Relaxed structures from a DFT study of a neutral Zn atom on Ga's site in clean GaAs(111)A-2×2

They can include metastable forms and reference structures, such as a clean host or a free molecule. Learned potentials proposed many of the starting structures, and made any amorphous part.

A slab (As60Ga56H9Zn), relaxed in r2SCAN+rVV10 with the first 33 atoms held:
126
Lattice="13.834 0 0 6.917 11.9806 0 0 0 27.5" pbc="T T F"
H 11.528 0 6
H 1.153 1.997 6
H 8.07 1.997 6
H 4.611 3.994 6
H 8.07 5.99 6
H 14.987 5.99 6
H 11.528 7.987 6
H 8.07 9.984 6
H 14.987 9.984 6
As 4.611 0 7.53
As 11.528 0 7.53
As 1.153 1.997 7.53
As 8.07 1.997 7.53
As 4.611 3.994 7.53
As 11.528 3.994 7.53
As 8.07 5.99 7.53
As 14.987 5.99 7.53
As 4.611 7.987 7.53
As 11.528 7.987 7.53
As 8.07 9.984 7.53
As 14.987 9.984 7.53
Ga 0 0 8.345
Ga 6.917 0 8.345
Ga 3.458 1.997 8.345
Ga 10.375 1.997 8.345
Ga 6.917 3.994 8.345
Ga 13.834 3.994 8.345
Ga 3.459 5.99 8.345
Ga 10.376 5.99 8.345
Ga 6.917 7.987 8.345
Ga 13.834 7.987 8.345
Ga 10.376 9.984 8.345
Ga 17.293 9.984 8.345
As 0 0 10.773
As 6.968 0.001 10.791
As 3.435 2.04 10.792
As 10.349 1.954 10.791
As 6.917 3.994 10.775
As 13.886 3.994 10.79
As 3.434 5.947 10.792
As 10.35 6.032 10.791
As 6.968 7.986 10.792
As 13.834 7.987 10.773
As 10.35 9.939 10.792
As 17.267 10.028 10.791
Ga 2.328 -0.001 11.57
Ga 5.755 1.978 11.575
Ga 12.67 2.017 11.569
Ga 9.244 3.993 11.575
Ga 5.754 6.009 11.575
Ga 12.671 5.97 11.57
Ga 16.162 7.987 11.57
Ga 5.753 9.963 11.568
Ga 12.671 10.004 11.569
Ga 9.222 0.001 11.702
Ga 2.307 3.993 11.701
Ga 9.222 7.985 11.702
As 5.767 1.996 14.033
As 12.68 1.999 14.023
As 9.225 3.992 14.031
As 5.766 5.989 14.033
As 12.68 5.986 14.024
As 16.141 7.988 14.026
As 5.764 9.98 14.023
As 12.682 9.985 14.024
As 9.224 11.979 14.025
As 9.223 0.004 14.117
As 2.307 3.993 14.115
As 9.223 7.982 14.117
Ga 1.145 1.984 14.859
Ga 8.065 2.011 14.881
Ga 4.624 3.992 14.871
Ga 11.529 3.992 14.874
Ga 8.065 5.974 14.879
Ga 14.979 6.002 14.861
Ga 4.612 7.986 14.865
Ga 11.545 7.986 14.86
Ga 8.063 9.993 14.861
Ga 14.981 9.975 14.863
Ga 11.528 11.979 14.866
Ga 18.462 11.979 14.858
As 11.527 0.01 17.294
As 8.077 2.006 17.323
As 14.982 1.997 17.299
As 4.615 3.992 17.312
As 11.524 3.989 17.323
As 8.079 5.98 17.321
As 14.984 5.993 17.302
As 4.614 7.985 17.317
As 11.526 7.976 17.296
As 8.066 9.98 17.301
As 14.988 9.991 17.306
As 11.528 11.977 17.317
Ga 13.829 -0.001 18.108
Ga 13.831 7.994 18.105
Ga 6.927 0.011 18.172
Ga 3.445 2.005 18.165
Ga 10.375 1.988 18.217
Ga 6.915 3.994 18.158
Ga 13.838 3.997 18.165
Ga 10.377 5.996 18.213
Ga 17.282 5.981 18.167
Ga 6.931 7.978 18.168
Ga 10.369 9.964 18.157
Ga 17.293 10.002 18.157
As 6.916 3.982 20.64
As 14.137 3.989 20.642
As 17.138 5.757 20.65
As 13.85 8 20.607
As 10.232 9.685 20.64
As 17.175 10.251 20.645
As 6.924 11.972 20.607
As 7.177 0.011 20.656
As 10.256 1.734 20.663
Ga 5.657 1.884 20.713
As 3.286 2.205 20.65
Ga 12.577 2.169 20.707
Ga 12.605 5.855 20.712
Ga 5.665 6.108 20.712
As 10.263 6.194 20.664
As 7.2 7.954 20.651
Ga 16.314 8.012 20.701
Ga 5.698 9.83 20.702
Ga 12.58 10.142 20.702
Ga 9.387 11.939 20.693
Zn 9.377 3.976 20.768

A slab (As60Ga56H9Zn), relaxed in r2SCAN+rVV10 with the first 33 atoms held:
126
Lattice="13.834 0 0 6.917 11.9806 0 0 0 27.5" pbc="T T F"
H 11.528 0 6
H 1.153 1.997 6
H 8.07 1.997 6
H 4.611 3.994 6
H 8.07 5.99 6
H 14.987 5.99 6
H 11.528 7.987 6
H 8.07 9.984 6
H 14.987 9.984 6
As 4.611 0 7.53
As 11.528 0 7.53
As 1.153 1.997 7.53
As 8.07 1.997 7.53
As 4.611 3.994 7.53
As 11.528 3.994 7.53
As 8.07 5.99 7.53
As 14.987 5.99 7.53
As 4.611 7.987 7.53
As 11.528 7.987 7.53
As 8.07 9.984 7.53
As 14.987 9.984 7.53
Ga 0 0 8.345
Ga 6.917 0 8.345
Ga 3.458 1.997 8.345
Ga 10.375 1.997 8.345
Ga 6.917 3.994 8.345
Ga 13.834 3.994 8.345
Ga 3.459 5.99 8.345
Ga 10.376 5.99 8.345
Ga 6.917 7.987 8.345
Ga 13.834 7.987 8.345
Ga 10.376 9.984 8.345
Ga 17.293 9.984 8.345
As 6.97 0 10.791
As 13.832 0.001 10.773
As 3.435 2.038 10.79
As 10.351 1.953 10.792
As 6.919 3.992 10.774
As 13.883 3.991 10.791
As 3.434 5.946 10.791
As 10.352 6.028 10.79
As 6.967 7.987 10.791
As 13.834 7.987 10.772
As 10.351 9.939 10.79
As 17.268 10.028 10.79
Ga 5.755 1.977 11.574
Ga 12.668 2.015 11.582
Ga 9.246 3.99 11.582
Ga 5.754 6.007 11.571
Ga 12.672 5.97 11.572
Ga 16.163 7.988 11.569
Ga 5.753 9.965 11.573
Ga 12.672 10.004 11.57
Ga 9.243 11.979 11.57
Ga 9.225 0.002 11.708
Ga 2.305 3.991 11.697
Ga 9.224 7.983 11.696
As 5.771 1.992 14.026
As 12.673 1.994 14.036
As 9.231 3.981 14.036
As 5.767 5.985 14.025
As 12.681 5.981 14.025
As 16.145 7.988 14.023
As 12.685 9.984 14.024
As 19.596 9.984 14.025
As 9.222 11.978 14.023
As 9.229 0.006 14.121
As 2.304 3.989 14.111
As 9.225 7.98 14.11
Ga 4.61 0 14.86
Ga 8.06 2.007 14.907
Ga 14.973 1.982 14.865
Ga 4.623 3.987 14.859
Ga 11.532 3.994 14.904
Ga 8.069 5.968 14.864
Ga 14.981 6.004 14.856
Ga 4.616 7.984 14.86
Ga 11.547 7.984 14.856
Ga 8.063 9.989 14.856
Ga 14.987 9.978 14.864
Ga 18.461 11.976 14.905
As 11.513 0.031 17.332
As 8.115 1.994 17.332
As 14.978 1.993 17.305
As 4.609 3.989 17.298
As 11.519 3.952 17.338
As 8.08 5.972 17.304
As 14.995 5.994 17.295
As 4.621 7.977 17.311
As 11.531 7.984 17.295
As 8.073 9.976 17.295
As 14.996 9.991 17.305
As 11.525 11.971 17.31
Ga 6.929 0.029 18.145
Ga 6.918 3.966 18.096
Ga 13.823 4.009 18.147
Ga 10.395 5.978 18.149
Ga 13.838 7.994 18.095
Ga 20.73 11.97 18.098
Ga 3.444 2.004 18.155
Ga 3.454 5.981 18.156
Ga 6.937 7.978 18.155
Ga 10.367 9.971 18.154
Ga 17.309 10.008 18.15
Zn 10.371 1.99 18.289
As 3.326 2.212 20.643
As 6.932 3.977 20.597
As 14.118 3.966 20.629
As 3.323 5.722 20.639
As 10.242 6.19 20.633
As 7.214 7.964 20.639
As 13.837 7.977 20.595
As 10.237 9.711 20.638
As 17.17 10.206 20.646
As 6.915 11.979 20.599
As 14.128 11.963 20.639
Ga 5.692 1.84 20.703
Ga 12.542 2.159 20.733
Ga 9.424 3.93 20.731
Ga 12.606 5.824 20.701
Ga 5.681 6.127 20.696
Ga 16.315 7.972 20.699
Ga 5.701 9.829 20.705
Ga 12.591 10.138 20.694
Ga 9.383 11.956 20.699
As 10.225 1.693 20.787

A slab (As60Ga56H9Zn), relaxed in r2SCAN+rVV10 with the first 33 atoms held:
126
Lattice="13.834 0 0 6.917 11.9806 0 0 0 27.5" pbc="T T F"
H 11.528 0 6
H 1.153 1.997 6
H 8.07 1.997 6
H 4.611 3.994 6
H 8.07 5.99 6
H 14.987 5.99 6
H 11.528 7.987 6
H 8.07 9.984 6
H 14.987 9.984 6
As 4.611 0 7.53
As 11.528 0 7.53
As 1.153 1.997 7.53
As 8.07 1.997 7.53
As 4.611 3.994 7.53
As 11.528 3.994 7.53
As 8.07 5.99 7.53
As 14.987 5.99 7.53
As 4.611 7.987 7.53
As 11.528 7.987 7.53
As 8.07 9.984 7.53
As 14.987 9.984 7.53
Ga 0 0 8.345
Ga 6.917 0 8.345
Ga 3.458 1.997 8.345
Ga 10.375 1.997 8.345
Ga 6.917 3.994 8.345
Ga 13.834 3.994 8.345
Ga 3.459 5.99 8.345
Ga 10.376 5.99 8.345
Ga 6.917 7.987 8.345
Ga 13.834 7.987 8.345
Ga 10.376 9.984 8.345
Ga 17.293 9.984 8.345
As 0 0 10.773
As 6.966 0.003 10.791
As 3.438 2.038 10.79
As 10.349 1.955 10.791
As 6.917 3.993 10.774
As 13.886 3.993 10.79
As 3.437 5.945 10.792
As 10.35 6.029 10.79
As 6.967 7.983 10.792
As 13.834 7.987 10.773
As 10.35 9.939 10.79
As 17.269 10.025 10.789
Ga 2.329 -0.001 11.569
Ga 5.755 1.98 11.583
Ga 12.669 2.016 11.569
Ga 9.241 3.993 11.583
Ga 5.755 6.006 11.585
Ga 12.67 5.97 11.569
Ga 16.163 7.984 11.569
Ga 5.755 9.962 11.569
Ga 12.671 10.004 11.569
Ga 9.222 0 11.698
Ga 2.308 3.992 11.7
Ga 9.223 7.984 11.7
As 2.312 -0.001 14.023
As 5.77 2.002 14.037
As 12.678 1.996 14.023
As 9.216 3.991 14.037
As 5.771 5.978 14.039
As 12.679 5.985 14.023
As 16.146 7.981 14.022
As 5.766 9.975 14.023
As 12.683 9.986 14.023
As 9.221 0.002 14.111
As 2.313 3.99 14.112
As 9.222 7.979 14.112
Ga 4.617 0.005 14.867
Ga 8.065 2.005 14.906
Ga 14.979 1.986 14.855
Ga 4.622 3.991 14.91
Ga 11.521 3.991 14.867
Ga 8.067 5.979 14.91
Ga 14.979 5.997 14.855
Ga 4.618 7.976 14.866
Ga 11.542 7.988 14.855
Ga 8.068 9.994 14.855
Ga 14.986 9.97 14.855
Ga 18.458 11.975 14.855
As 4.622 0.005 17.317
As 8.053 2.026 17.333
As 14.982 1.991 17.295
As 4.652 3.986 17.336
As 11.519 3.987 17.317
As 8.057 5.952 17.336
As 14.984 5.988 17.294
As 4.623 7.966 17.316
As 11.536 7.989 17.294
As 8.073 9.986 17.294
As 14.994 9.976 17.295
As 18.448 11.971 17.295
Ga 13.832 0 18.097
Ga 3.45 2.031 18.149
Ga 13.836 3.994 18.149
Ga 10.351 6.015 18.15
Ga 13.836 7.989 18.097
Ga 10.374 9.982 18.149
Ga 6.951 0.014 18.152
Ga 10.346 1.974 18.152
Zn 6.916 3.995 18.227
Ga 3.451 5.952 18.151
Ga 6.954 7.974 18.151
Ga 17.294 9.981 18.151
As 10.238 1.732 20.641
As 3.335 2.221 20.642
As 14.132 3.978 20.633
As 3.329 5.722 20.638
As 10.244 6.209 20.642
As 7.215 7.965 20.638
As 13.839 7.978 20.596
As 10.24 9.718 20.633
As 17.165 10.205 20.637
As 6.922 11.972 20.596
As 14.132 11.968 20.641
Ga 5.709 1.866 20.723
Ga 12.586 2.153 20.691
Ga 9.364 3.976 20.723
Ga 12.603 5.829 20.695
Ga 5.694 6.111 20.713
Ga 16.318 7.963 20.696
Ga 5.696 9.817 20.695
Ga 12.594 10.145 20.69
Ga 9.401 11.968 20.694
As 6.924 3.982 20.753

A slab (As60Ga56H9Zn, net moment 0.2 μB), relaxed in r2SCAN+rVV10 with the first 33 atoms held:
126
Lattice="13.834 0 0 6.917 11.9806 0 0 0 27.5" pbc="T T F"
H 11.528 0 6
H 1.153 1.997 6
H 8.07 1.997 6
H 4.611 3.994 6
H 8.07 5.99 6
H 14.987 5.99 6
H 11.528 7.987 6
H 8.07 9.984 6
H 14.987 9.984 6
As 4.611 0 7.53
As 11.528 0 7.53
As 1.153 1.997 7.53
As 8.07 1.997 7.53
As 4.611 3.994 7.53
As 11.528 3.994 7.53
As 8.07 5.99 7.53
As 14.987 5.99 7.53
As 4.611 7.987 7.53
As 11.528 7.987 7.53
As 8.07 9.984 7.53
As 14.987 9.984 7.53
Ga 0 0 8.345
Ga 6.917 0 8.345
Ga 3.458 1.997 8.345
Ga 10.375 1.997 8.345
Ga 6.917 3.994 8.345
Ga 13.834 3.994 8.345
Ga 3.459 5.99 8.345
Ga 10.376 5.99 8.345
Ga 6.917 7.987 8.345
Ga 13.834 7.987 8.345
Ga 10.376 9.984 8.345
Ga 17.293 9.984 8.345
As 6.969 0.006 10.79
As 13.831 -0.001 10.772
As 3.432 2.034 10.783
As 10.344 1.955 10.79
As 6.922 3.984 10.773
As 13.88 3.992 10.789
As 3.438 5.945 10.79
As 10.356 6.032 10.783
As 6.966 7.982 10.79
As 13.837 7.989 10.772
As 10.354 9.943 10.789
As 17.271 10.021 10.782
Ga 2.324 -0.001 11.571
Ga 5.742 1.978 11.596
Ga 12.662 2.014 11.573
Ga 9.25 4.003 11.596
Ga 5.76 5.997 11.575
Ga 12.673 5.975 11.571
Ga 16.164 7.985 11.57
Ga 5.754 9.962 11.57
Ga 12.676 10.009 11.573
Ga 2.306 3.989 11.692
Ga 9.227 7.984 11.691
Ga 16.143 11.974 11.712
As 5.787 1.987 14.027
As 12.672 1.992 14.027
As 9.22 3.968 14.027
As 5.774 5.973 14.029
As 12.689 5.988 14.025
As 16.148 7.977 14.024
As 5.768 9.972 14.024
As 12.689 9.99 14.027
As 9.221 11.973 14.025
As 9.215 0.012 14.109
As 2.305 3.988 14.107
As 9.227 7.985 14.107
Ga 4.616 0.023 14.843
Ga 4.631 3.96 14.844
Ga 11.506 4.001 14.844
Ga 8.089 5.957 14.845
Ga 15.004 9.987 14.842
Ga 18.433 11.967 14.843
Zn 8.062 2.01 14.859
Ga 14.973 1.982 14.85
Ga 14.985 5.998 14.852
Ga 4.619 7.973 14.853
Ga 11.548 7.991 14.85
Ga 8.064 9.989 14.851
As 11.525 -0.001 17.293
As 1.158 1.99 17.294
As 8.076 1.985 17.282
As 4.626 3.982 17.294
As 11.527 3.974 17.306
As 8.073 5.972 17.294
As 14.992 5.984 17.295
As 4.618 7.975 17.307
As 11.531 7.979 17.295
As 8.073 9.976 17.294
As 14.989 9.987 17.294
As 11.546 11.973 17.306
Ga 6.936 3.961 18.116
Ga 13.84 7.99 18.096
Ga 20.746 11.977 18.095
Ga 6.948 0.022 18.177
Ga 3.463 1.998 18.154
Ga 10.341 1.981 18.177
Ga 13.84 3.989 18.152
Ga 3.46 5.969 18.156
Ga 10.373 5.987 18.155
Ga 6.935 7.975 18.156
Ga 10.376 9.976 18.151
Ga 17.288 9.99 18.154
As 3.329 2.221 20.647
As 6.919 3.99 20.624
As 14.134 3.982 20.64
As 3.321 5.727 20.644
As 10.246 6.215 20.648
As 7.214 7.974 20.645
As 13.836 7.982 20.598
As 10.235 9.718 20.639
As 17.163 10.209 20.645
As 6.921 11.976 20.596
As 10.245 1.733 20.674
Ga 5.693 1.836 20.714
Ga 12.593 2.155 20.713
Ga 9.396 3.975 20.717
Ga 12.608 5.83 20.7
Ga 5.675 6.143 20.711
Ga 16.313 7.971 20.702
Ga 5.692 9.826 20.7
Ga 12.589 10.139 20.711
Ga 9.399 11.963 20.697
As 14.128 11.962 20.675

A slab (As60Ga56H9Zn, net moment 0.3 μB), relaxed in r2SCAN+rVV10 with the first 33 atoms held:
126
Lattice="13.834 0 0 6.917 11.9806 0 0 0 27.5" pbc="T T F"
H 11.528 0 6
H 1.153 1.997 6
H 8.07 1.997 6
H 4.611 3.994 6
H 8.07 5.99 6
H 14.987 5.99 6
H 11.528 7.987 6
H 8.07 9.984 6
H 14.987 9.984 6
As 4.611 0 7.53
As 11.528 0 7.53
As 1.153 1.997 7.53
As 8.07 1.997 7.53
As 4.611 3.994 7.53
As 11.528 3.994 7.53
As 8.07 5.99 7.53
As 14.987 5.99 7.53
As 4.611 7.987 7.53
As 11.528 7.987 7.53
As 8.07 9.984 7.53
As 14.987 9.984 7.53
Ga 0 0 8.345
Ga 6.917 0 8.345
Ga 3.458 1.997 8.345
Ga 10.375 1.997 8.345
Ga 6.917 3.994 8.345
Ga 13.834 3.994 8.345
Ga 3.459 5.99 8.345
Ga 10.376 5.99 8.345
Ga 6.917 7.987 8.345
Ga 13.834 7.987 8.345
Ga 10.376 9.984 8.345
Ga 17.293 9.984 8.345
As 6.968 0.003 10.789
As 3.432 2.035 10.789
As 10.358 1.964 10.79
As 6.915 3.993 10.767
As 13.871 3.993 10.79
As 17.265 5.948 10.789
As 10.359 6.018 10.789
As 6.968 7.982 10.79
As 13.836 7.989 10.767
As 10.354 9.937 10.79
As 17.272 10.027 10.789
As 6.919 11.977 10.767
Ga 5.751 1.981 11.57
Ga 12.677 2.004 11.597
Ga 9.231 3.992 11.598
Ga 5.75 6.005 11.571
Ga 12.678 5.982 11.598
Ga 16.16 7.99 11.571
Ga 5.759 9.964 11.57
Ga 12.675 10.003 11.57
Ga 9.243 11.975 11.57
Ga 9.229 0.008 11.692
Ga 16.129 3.992 11.692
Ga 9.229 7.976 11.692
As 5.759 1.99 14.025
As 12.672 2.011 14.029
As 9.25 3.987 14.029
As 5.762 5.988 14.025
As 12.673 5.964 14.029
As 16.148 7.988 14.025
As 5.768 9.974 14.024
As 12.685 9.984 14.025
As 9.229 11.972 14.024
As 9.231 0.008 14.108
As 16.128 3.99 14.108
As 9.233 7.97 14.107
Ga 11.563 0.015 14.843
Ga 8.067 2.034 14.84
Ga 14.956 1.975 14.843
Ga 4.614 3.991 14.849
Ga 8.071 5.949 14.842
Ga 14.956 6.011 14.84
Ga 11.564 7.965 14.842
Ga 8.071 9.982 14.848
Ga 14.988 9.98 14.85
Zn 11.53 3.991 14.871
Ga 4.614 7.985 14.854
Ga 11.529 11.977 14.854
As 11.526 0.005 17.294
As 8.085 1.993 17.291
As 14.983 2.001 17.293
As 4.614 3.987 17.294
As 11.534 3.983 17.301
As 8.087 5.982 17.293
As 14.982 5.976 17.292
As 4.617 7.979 17.307
As 11.527 7.968 17.293
As 8.072 9.978 17.293
As 14.991 9.979 17.295
As 11.532 11.972 17.307
Ga 13.832 0.003 18.096
Ga 6.924 3.991 18.094
Ga 13.833 7.98 18.096
Ga 6.934 0.005 18.151
Ga 3.447 2.002 18.151
Ga 10.385 2.012 18.179
Ga 13.816 3.993 18.179
Ga 10.389 5.966 18.179
Ga 17.279 5.978 18.153
Ga 6.935 7.978 18.153
Ga 10.374 9.963 18.151
Ga 17.293 9.995 18.155
As 3.326 2.222 20.645
As 6.921 3.99 20.598
As 3.319 5.731 20.642
As 7.214 7.974 20.643
As 13.835 7.982 20.6
As 10.238 9.72 20.642
As 17.164 10.212 20.646
As 6.918 11.979 20.599
As 14.13 11.97 20.643
As 10.234 1.73 20.673
Ga 5.69 1.841 20.695
Ga 12.587 2.161 20.72
Ga 9.401 3.979 20.723
As 14.136 3.983 20.673
Ga 12.604 5.828 20.724
Ga 5.674 6.145 20.701
As 10.241 6.222 20.673
Ga 16.311 7.975 20.701
Ga 5.694 9.828 20.699
Ga 12.593 10.139 20.696
Ga 9.394 11.964 20.697
